Relaxed structures: amorphous Zr88Sc12 oxide

A learned potential made each cell by melting and quenching, and DFT then relaxed it at 0 K.

A cell of the glass, with its volume free (O66Sc4Zr30), relaxed in r2SCAN+rVV10:
100
Lattice="10.8305 0 0 0 10.8305 0 0 0 10.8305" pbc="T T T"
O 8.775 1.382 0.098
O 7.148 4.176 0.148
Zr 7.122 0.178 0.166
O 10.278 5.048 0.305
O 2.477 0.922 0.431
O 3.332 5.465 0.457
O 9.866 8.314 0.539
O 1.796 9.26 0.546
Sc 5.259 4.444 0.639
Zr 8.95 3.383 0.889
Sc 8.961 6.548 1.023
Zr 5.736 8.36 1.374
O 5.05 2.688 1.598
O 1.339 6.915 1.555
O 5.718 10.479 1.626
Zr 3.319 1.777 1.923
O 7.186 7.101 1.937
Zr 0.38 8.779 1.965
O 10.388 2.43 2.119
O 3.811 7.539 2.054
O 7.696 2.317 2.224
O 2.419 3.541 2.255
O 8.785 4.967 2.352
Zr 2.639 5.639 2.381
O 5.821 4.931 2.663
O 0.025 10.562 2.808
O 8.006 10.226 3.051
O 9.787 7.753 3.22
Zr 9.103 1.198 3.307
Zr 6.055 3.044 3.504
O 0.913 5.153 3.481
O 5.527 8.702 3.527
O 4.717 1.348 3.639
Zr 0.745 3.161 3.614
Zr 7.52 5.795 3.632
O 2.04 1.387 3.711
O 1.581 8.541 3.829
Zr 6.098 10.656 3.874
O 3.353 6.117 4.281
Zr 3.731 8.186 4.272
O 7.267 1.549 4.514
O 9.872 2.555 4.619
Zr 0.143 6.659 4.633
Zr 8.737 9.051 4.645
Zr 1.116 10.432 4.733
O 4.359 3.611 4.846
O 7.182 4.181 4.839
O 3.59 10.197 4.852
O 7.558 7.353 4.987
O 9.415 5.578 5.092
O 9.956 10.648 5.125
Zr 3.534 1.822 5.326
O 1.701 3.401 5.526
O 7.052 9.939 5.537
O 10.091 8.033 5.9
Zr 3.057 4.942 5.952
Sc 8.458 3.02 6.066
O 1.941 0.846 6.262
O 1.377 6.249 6.259
O 4.113 7.969 6.271
O 1.669 9.242 6.414
O 4.901 0.842 6.616
Zr 8.517 6.682 6.719
Zr 3.6 9.947 7.021
O 10.223 2.655 7.231
O 8.016 1.367 7.254
O 3.355 3.088 7.292
Zr 1.301 2.349 7.535
O 8.737 4.824 7.549
Zr 7.031 10.38 7.55
O 6.625 6.397 7.562
O 8.084 8.596 7.612
O 3.66 5.783 7.676
Zr 1.111 7.833 7.744
O 6.299 3.332 7.986
O 5.354 9.31 7.997
O 10.125 6.934 8.203
Zr 5.008 7.261 8.283
Zr 4.833 2.09 8.5
O 3.156 0.588 8.569
Zr 9.314 1.557 8.842
O 1.255 3.948 8.84
O 2.75 8.759 8.787
O 0.467 1.123 9.024
Zr 7.148 4.824 8.996
O 0.164 9.242 8.991
Zr 10.42 5.101 9.178
O 8.462 10.507 9.161
Sc 3.067 4.737 9.334
O 6.105 0.739 9.389
O 1.607 6.472 9.42
Zr 9.096 8.525 9.445
O 9.119 3.47 9.571
O 5.334 5.585 9.631
Zr 1.788 10.571 9.766
O 8.391 6.496 9.898
O 4.143 3.188 10.008
O 4.687 7.944 10.416
Zr 2.723 7.542 10.826
O 7.255 9.037 10.817

A cell of the glass, with its volume free (O66Sc4Zr30), relaxed in r2SCAN+rVV10:
100
Lattice="10.7057 0 0 0 10.7057 0 0 0 10.7057" pbc="T T T"
O 6.945 4.009 0.092
O 4.191 4.789 0.274
O 0.302 0.803 0.436
O 7.196 6.921 0.427
O 7.929 1.45 0.507
O 4.984 2.211 0.514
O 2 7.858 0.549
O 1.699 3.128 0.729
O 10.509 9.071 0.683
O 9.613 6.575 0.798
O 9.657 3.917 0.889
Sc 6.337 8.621 1.055
O 4.459 7.878 1.306
O 5.329 10.468 1.265
O 1.163 5.558 1.35
O 8.08 9.738 1.371
Zr 7.965 5.235 1.486
Zr 3.58 3.272 1.656
O 2.379 10.199 1.691
Zr 0.463 7.451 1.84
Zr 6.483 1.311 1.992
Zr 0.43 3.964 2.538
Zr 1.033 0.765 2.588
O 10.178 2.134 2.822
O 7.309 3.112 2.762
O 3.953 4.725 2.947
Zr 3.629 8.995 2.858
O 4.864 2.232 3.03
O 6.598 5.633 2.962
O 2.167 2.435 3.13
O 9.351 4.908 3.151
O 1.801 8.115 3.329
O 6.672 8.641 3.254
Zr 8.63 9.355 3.355
O 10.434 10.238 3.476
O 7.611 0.626 3.638
O 9.9 7.691 3.595
Sc 5.755 3.939 4.02
O 1.179 5.34 3.993
O 4.114 7.296 4.041
O 4.636 10.319 4.036
Zr 8.677 2.482 4.164
O 2.089 10.703 4.277
Zr 6.148 7.035 4.443
Zr 3.617 1.413 4.629
Zr 3.126 5.568 4.629
Zr 0.738 8.916 4.902
Zr 9.905 5.778 4.997
O 10.258 3.531 5.083
O 3.698 3.52 5.161
Sc 6.35 10.225 5.188
O 7.937 6.374 5.321
O 7.322 3.556 5.426
O 8.479 9.484 5.388
O 5.612 1.472 5.531
O 5.429 5.449 5.478
O 0.221 7.232 6.041
O 5.811 8.432 6.005
O 8.829 1.565 6.183
O 2.365 8.561 6.227
O 0.281 10.204 6.445
O 3.13 1.278 6.584
O 2.56 5.51 6.622
O 9.46 5.078 6.884
Zr 7.251 5.159 6.884
Zr 6.764 1.964 7.072
Zr 10.034 3.126 7.084
Sc 3.146 3.518 7.089
Zr 9.088 10.368 7.214
O 6.981 10.594 7.185
Zr 2.325 10.267 7.343
O 1.278 2.846 7.444
O 5.552 3.954 7.645
Zr 1.548 7.024 7.682
O 8.022 3.404 7.985
Zr 5.629 8.479 8.029
O 7.163 6.908 8.072
O 4.301 10.035 8.187
O 1.015 0.309 8.766
O 9.078 1.174 8.836
O 2.039 8.673 8.787
O 10.548 6.881 8.896
O 4.433 7.131 8.908
O 6.026 1.742 8.978
O 9.004 9.228 8.969
O 3.377 2.986 9.058
O 10.559 3.395 9.275
O 2.021 5.718 9.338
Zr 1.577 2.139 9.56
Zr 5.269 3.627 9.649
O 8.784 5.196 9.601
Zr 8.566 7.172 9.565
O 6.268 9.344 9.796
Zr 4.95 0.321 9.96
Zr 8.6 3.021 9.988
O 2.993 0.602 10.212
Zr 0.157 5.256 10.206
Zr 1.575 9.761 10.496
Zr 3.48 6.633 10.555
Zr 9.204 10.581 10.574

A cell of the glass, with its volume free (O66Sc4Zr30), relaxed in r2SCAN+rVV10:
100
Lattice="10.7929 0 0 0 10.7929 0 0 0 10.7929" pbc="T T T"
O 8.909 8.458 0.077
Zr 4.324 7.602 0.17
Zr 2.943 0.058 0.521
Zr 5.062 2.696 0.507
O 8.175 6.052 0.71
O 10.774 5.801 0.892
O 5.986 8.61 1.004
O 4.874 0.77 1.101
O 0.484 8.457 1.146
Zr 8.798 1.363 1.181
Zr 1.733 2.959 1.411
O 8.822 3.415 1.419
O 2.662 6.878 1.401
O 7.416 10.681 1.397
O 5.105 6.218 1.579
Zr 9.558 7.404 1.676
O 5.948 3.481 2.149
O 2.879 9.526 2.122
O 2.246 1.154 2.2
O 3.55 3.618 2.287
O 9.784 0.336 2.623
Zr 6.145 7.531 2.75
Sc 3.599 5.602 2.777
Zr 1.668 7.988 2.892
O 0.63 3.37 2.985
Zr 7.717 4.109 2.984
O 8.041 8.329 3.037
O 9.439 5.946 3.242
O 7.587 1.858 3.293
Zr 6.711 10.765 3.26
O 10.568 8.319 3.632
O 4.958 0.904 3.775
O 7.078 5.924 3.805
O 5.478 9.219 3.821
Zr 4.655 2.891 3.931
O 1.759 6.005 3.896
Zr 3.006 10.768 3.878
Zr 10.772 4.737 4.149
O 4.666 6.865 4.083
O 2.775 8.653 4.427
Zr 10.027 10.393 4.422
O 9.064 3.607 4.452
O 6.429 3.668 4.711
O 1.153 0.135 4.793
O 3.997 4.62 4.843
Zr 8.66 7.251 4.793
O 2.959 2.042 4.857
O 7.813 10.731 4.998
Zr 7.957 2.061 5.446
Zr 5.819 5.556 5.498
Zr 4.586 8.525 5.566
O 9.957 1.343 5.677
O 6.796 7.529 5.716
O 9.348 8.91 5.81
O 0.933 4.058 5.875
O 3.581 10.332 5.868
Zr 1.27 1.911 6.011
O 9.666 5.915 6.02
Zr 2.442 5.622 6.089
O 5.895 2.007 6.532
O 1.331 7.055 6.604
O 4.253 6.643 6.678
O 5.705 9.748 6.858
O 8.213 3.373 6.962
Zr 4.495 0.783 7.17
Zr 7.7 9.565 7.21
O 6.084 4.82 7.338
Sc 10.554 8.028 7.398
Zr 9.786 4.461 7.532
O 2.616 1.687 7.594
O 7.928 0.84 7.681
O 0.229 2.568 7.814
O 2.883 4.506 7.83
O 8.554 7.797 7.902
O 10.193 9.979 8.128
Sc 9.713 1.162 8.544
Zr 6.847 2.635 8.504
Zr 4.603 5.445 8.575
O 5.357 0.969 8.969
O 8.701 5.505 8.969
Zr 1.836 3.159 9.141
O 0.371 4.821 9.085
O 0.413 7.708 9.249
O 7.037 9.3 9.167
O 8.788 2.969 9.311
O 3.241 6.779 9.482
O 5.329 3.751 9.562
O 5.773 6.75 9.668
Zr 7.747 7.257 9.694
O 1.399 10.688 10.134
Zr 10.659 9.443 10.175
Sc 1.451 6.249 10.331
O 4.179 9.549 10.269
O 9.479 0.4 10.392
Zr 6.13 10.462 10.544
O 6.898 1.857 10.646
O 3.056 2.072 10.577
Zr 9.54 4.521 10.631
O 2.411 4.437 10.706
O 0.31 2.797 10.76

A cell of the glass, with its volume free (O66Sc4Zr30), relaxed in r2SCAN+rVV10:
100
Lattice="10.7693 0 0 0 10.7693 0 0 0 10.7693" pbc="T T T"
O 2.026 2.796 0.1
O 8.581 7.97 0.139
O 2.184 5.897 0.26
O 6.071 8.849 0.339
O 5.139 5.799 0.44
O 8.012 10.564 0.453
O 4.644 0.353 0.77
Zr 8.697 1.884 0.896
Zr 0.942 4.288 1.046
Zr 6.881 7.023 1.024
O 5.142 2.969 1.209
O 2.029 0.56 1.396
O 0.316 8.235 1.442
Zr 9.434 9.424 1.529
O 7.627 3.653 1.603
Zr 3.295 2.211 1.663
O 10.082 0.538 1.823
O 10.137 3.086 1.766
O 2.807 7.717 1.783
Zr 3.138 9.745 1.83
Zr 6.355 10.313 1.849
O 2.99 4.268 1.988
Zr 3.94 6.053 2.091
O 7.128 1.284 2.382
O 0.147 5.519 2.507
O 7.951 6.324 2.6
O 5.555 7.267 2.691
O 7.886 9.257 2.863
O 1.589 2.759 3.029
Sc 9.128 4.535 2.964
Zr 6.12 2.969 3.129
Zr 1.126 7.195 3.062
O 4.725 9.921 3.094
Zr 0.047 1.53 3.516
O 5.006 4.865 3.508
O 4.123 2.348 3.575
O 2.229 9.235 3.696
O 2.594 6.012 3.837
O 7.352 4.327 4.009
Zr 6.564 6.217 4.204
O 9.98 10.4 4.243
O 9.373 2.638 4.26
Zr 2.937 3.96 4.253
O 10.709 7.75 4.499
O 1.448 0.761 4.941
O 6.485 2.224 5.013
O 9.367 5.136 5.039
Zr 4.169 9.145 4.969
Zr 8.287 9.669 5.17
Zr 0.854 9.589 5.346
O 6.207 9.876 5.334
O 5.025 7.369 5.542
O 7.75 7.561 5.456
O 1.658 3.22 5.813
Zr 8.133 3.435 5.779
O 3.81 4.822 5.915
O 2.505 8.31 6.007
Zr 9.751 6.708 6.137
O 3.956 10.646 6.245
O 6.727 5.202 6.322
O 8.049 0.511 6.408
O 0.953 5.979 6.388
Zr 5.891 0.856 6.492
O 9.83 8.877 6.459
Zr 2.38 1.325 6.775
O 4.267 2.261 6.786
Zr 2.872 6.487 6.831
O 9.559 2.798 7.186
Zr 5.181 4.021 7.237
Zr 6.285 7.237 7.239
O 1.103 10.403 7.218
O 6.914 2.751 7.405
Zr 0.621 4.046 7.374
O 9.626 5.375 7.734
O 4.824 6.026 7.975
O 1.221 2.227 8.212
O 2.344 4.736 8.201
O 8.037 7.552 8.253
Sc 10.546 9.397 8.339
Zr 8.448 1.529 8.374
O 5.603 8.71 8.426
O 6.241 0.392 8.574
O 8.887 10.333 8.706
O 2.746 7.254 8.776
O 3.062 0.597 8.909
O 0.05 7.559 9.133
O 4.911 3.832 9.248
Zr 9.299 6.248 9.531
Sc 7.444 9.228 9.468
Sc 3.565 5.448 9.586
Zr 4.559 10.294 9.554
O 9.986 1.665 9.948
Zr 1.216 1.114 9.969
O 7.537 2.429 10.024
O 0.719 9.902 10.072
O 10.477 4.892 10.356
O 7.513 5.607 10.368
Zr 1.67 7.867 10.389
O 3.229 9.152 10.598
Zr 6.337 3.915 10.671

A cell of the glass, with its volume free (O66Sc4Zr30), relaxed in r2SCAN+rVV10:
100
Lattice="10.6885 0 0 0 10.6885 0 0 0 10.6885" pbc="T T T"
O 4.408 3.705 0.22
O 7.56 1.658 0.284
O 3.969 6.115 0.261
O 10.109 0.081 0.384
Zr 0.456 4.841 0.396
Zr 8.134 6.348 0.47
O 4.143 9.044 0.6
O 4.993 1.215 0.72
O 6.987 4.284 0.687
Zr 10.668 8.729 0.975
O 2.092 0.919 1.144
Zr 8.738 3.054 1.193
O 6.352 6.854 1.209
O 6.842 9.951 1.16
O 9.26 4.977 1.437
Sc 3.468 2.43 1.493
O 0.058 2.903 1.616
Zr 5.171 5.105 1.649
O 1.724 7.761 1.69
O 8.889 8.092 1.736
Zr 5.546 8.565 2.012
O 1.098 5.245 2.208
Zr 6.338 1.069 2.515
O 5.285 2.917 2.49
O 3.362 4.447 2.72
Sc 1.534 0.435 2.915
O 4.364 7.038 2.928
O 8.015 2.506 3.041
O 0.046 9.56 2.993
O 5.123 10.241 3.158
Zr 2.432 6.444 3.291
O 8.006 0.051 3.546
O 3.158 1.677 3.473
Zr 0.611 3.774 3.64
O 6.068 5.015 3.572
O 6.839 7.975 3.658
Zr 8.666 8.831 3.667
O 0.304 1.688 3.832
O 2.482 9.813 4.022
Zr 4.24 3.343 4.381
O 9.479 4.133 4.428
O 5.721 1.646 4.534
Zr 7.435 3.916 4.623
Zr 9.247 1.273 4.692
O 0.892 5.519 4.666
O 9.927 7.702 4.796
Zr 4.154 0.031 4.908
Zr 5.636 6.751 4.873
O 3.888 5.482 5.014
O 2.105 3.463 5.121
O 2.117 7.46 5.14
Zr 0.963 9.033 5.148
O 7.615 5.804 5.436
O 4.692 8.569 5.422
O 9.748 10.199 5.517
Zr 9.764 5.899 5.864
O 7.906 2.114 5.952
O 5.877 3.845 6.004
O 3.893 2.023 6.114
O 10.513 2.297 6.261
O 2.162 0.014 6.357
Zr 2.351 5.463 6.414
O 7.358 9.007 6.374
O 5.327 10.686 6.608
Zr 1.851 2.128 6.711
Zr 5.934 1.91 6.854
O 5.834 6.762 6.967
O 8.902 4.404 7.156
O 0.548 5.858 7.266
O 0.483 8.815 7.266
Zr 5.542 8.758 7.3
Zr 8.999 9.263 7.321
O 9.122 7.2 7.389
Zr 6.984 5.179 7.68
O 2.376 3.746 7.777
Zr 9.287 2.485 7.9
O 3.301 6.244 7.924
O 8.545 0.506 8.301
O 7.269 2.972 8.338
Zr 1.898 9.972 8.287
O 0.58 1.237 8.395
O 3.71 9.102 8.519
O 5.317 4.43 8.719
Sc 0.043 7.19 8.713
O 5.191 1.514 8.76
O 6.319 9.666 9.138
O 7.658 6.017 9.317
Zr 3.349 4.781 9.368
O 2.719 0.695 9.459
O 9.124 8.823 9.466
O 1.622 5.974 9.848
O 9.898 3.132 9.9
O 1.191 8.747 9.856
Zr 4.595 10.54 9.933
Zr 6.023 2.864 10.023
Zr 8.092 10.364 10.193
Zr 0.858 1.639 10.407
O 1.954 3.406 10.571
O 10.157 6.756 10.642
Sc 2.816 7.654 10.619
